Relaxed structures from a DFT study of Zr2P (Cmmm)

They can include metastable forms and reference structures, such as a clean host or a free molecule. Learned potentials proposed many of the starting structures, and made any amorphous part.

A crystal (Zr2P), relaxed in rev-vdW-DF2:
{"group": "Cmmm", "cell": {"a": 19.046, "b": 29.456, "c": 3.616}, "sites": [["P", "4j", 0, 0.156, 0.5], ["P", "8p", 0.107, 0.2855, 0], ["P", "8p", 0.2057, 0.1669, 0], ["P", "8q", 0.1446, 0.0633, 0.5], ["P", "8q", 0.1495, 0.4313, 0.5], ["Zr", "4e", 0.25, 0.25, 0], ["Zr", "4g", 0.1066, 0, 0], ["Zr", "4g", 0.1156, 0.5, 0], ["Zr", "4h", 0.2497, 0.5, 0.5], ["Zr", "4i", 0, 0.2218, 0], ["Zr", "4j", 0, 0.0579, 0.5], ["Zr", "4j", 0, 0.3081, 0.5], ["Zr", "4j", 0, 0.448, 0.5], ["Zr", "8p", 0.0802, 0.3816, 0], ["Zr", "8p", 0.0894, 0.1215, 0], ["Zr", "8p", 0.2481, 0.0825, 0], ["Zr", "8q", 0.13, 0.2163, 0.5], ["Zr", "8q", 0.1887, 0.3307, 0.5]]}
